Relaxed point defects in HoY3Fe4Ge8O28 (P1)

Each is one defect in a periodic cell, named by the atoms that it adds and removes. Nearby atoms may have rearranged, and its site needn't be the most stable one. Unless it was free, the lattice is the bulk crystal's, which may come from another functional.

One interstitial Ar atom (ArFe8Ge16Ho2O56Y6), relaxed in r2SCAN+U with the lattice free:
89
Lattice="4.8875 0.1104 -9.4964 6.7847 -8.648 0.165 -20.2739 8.7103 -0.2494" pbc="T T T"
Fe 1.412 -0.803 -9.489
Fe -5.117 -0.609 -9.519
Y -8.643 3.72 -9.45
Y 4.855 -4.932 -9.286
O -3.369 -1.063 -8.638
O 3.209 -1.04 -8.576
O -6.512 3.381 -8.555
O -10.482 4.647 -8.621
O 0.26 0.473 -8.498
O -9.319 1.838 -8.496
O 3.045 -3.968 -8.449
O -12.456 6.266 -8.384
O 7 -5.356 -8.342
O 0.975 -2.399 -8.288
O -5.402 0.8 -8.339
O -2.352 1.869 -8.293
Ar -7.741 -0.26 -7.886
O -1.571 -2.857 -7.664
Ge -3.34 -2.487 -7.654
O 5.194 -2.983 -7.552
Ge 3.451 -2.492 -7.613
Ge -5.977 2.144 -7.419
Ge 7.235 -6.764 -7.308
Ge -13.507 6.038 -6.973
Ge -0.035 -2.51 -6.841
Ge -9.762 1.874 -6.829
O -11.537 1.986 -6.608
Ge -2.815 1.98 -6.624
O -4.563 2.526 -6.43
O -7.166 1.871 -6.129
O -3.891 -2.412 -6.019
O 2.806 -2.4 -6.014
O -9.349 3.372 -6.014
O -13.147 4.654 -5.964
O 6.143 -6.856 -5.914
O 0.308 -3.885 -5.8
O 0.103 -1.072 -5.838
O -2.816 0.436 -5.801
O -9.469 0.464 -5.839
O 4.335 -5.119 -5.722
O -6.599 -1.228 -5.705
Y -11.049 4.388 -4.986
Fe -7.671 3.553 -4.941
Y 2.468 -4.264 -4.772
Fe -7.757 0.16 -4.834
Fe -1.062 0.162 -4.8
Y -4.379 -0.684 -4.689
Y 2.359 -0.66 -4.689
Fe 5.862 -5.121 -4.556
O -8.987 -0.999 -3.782
O -6.123 0.316 -3.757
O -12.671 3.348 -3.845
O -6.038 3.436 -3.823
O -2.069 -3.867 -3.715
O -2.229 -1.053 -3.735
O 0.597 0.299 -3.684
O 4.629 -3.886 -3.602
O -8.086 1.884 -3.605
O -4.768 -2.532 -3.509
O 5.323 -6.781 -3.398
O 1.993 -2.462 -3.447
O -4.098 1.772 -3.177
O -10.701 1.59 -3.089
Ge -12.467 1.866 -2.971
Ge -5.91 1.897 -3.012
Ge -15.513 6.269 -2.881
Ge -1.894 -2.448 -2.697
Ge -9.166 1.776 -2.2
Ge 4.163 -6.797 -2.058
O -13.987 6.347 -2.002
Ge -5.438 -2.521 -1.922
O -0.346 -2.087 -1.852
Ge 1.517 -2.39 -1.78
O -16.629 6.211 -1.497
O -13.107 1.914 -1.372
O -2.946 -2.548 -1.277
O -6.356 1.9 -1.339
O -8.807 0.344 -1.247
O -2.436 0.397 -1.22
O -9.052 3.201 -1.201
O -11.975 4.646 -1.205
O -18.564 7.853 -1.169
O -5.088 -1.023 -1.093
O 4.382 -5.42 -1.016
O 1.516 -3.907 -0.906
Ho -0.396 -0.062 -0.556
Ho -6.769 0.069 -0.166
Fe -3.453 -4.187 -0.059
Fe 3.256 -4.232 0.06
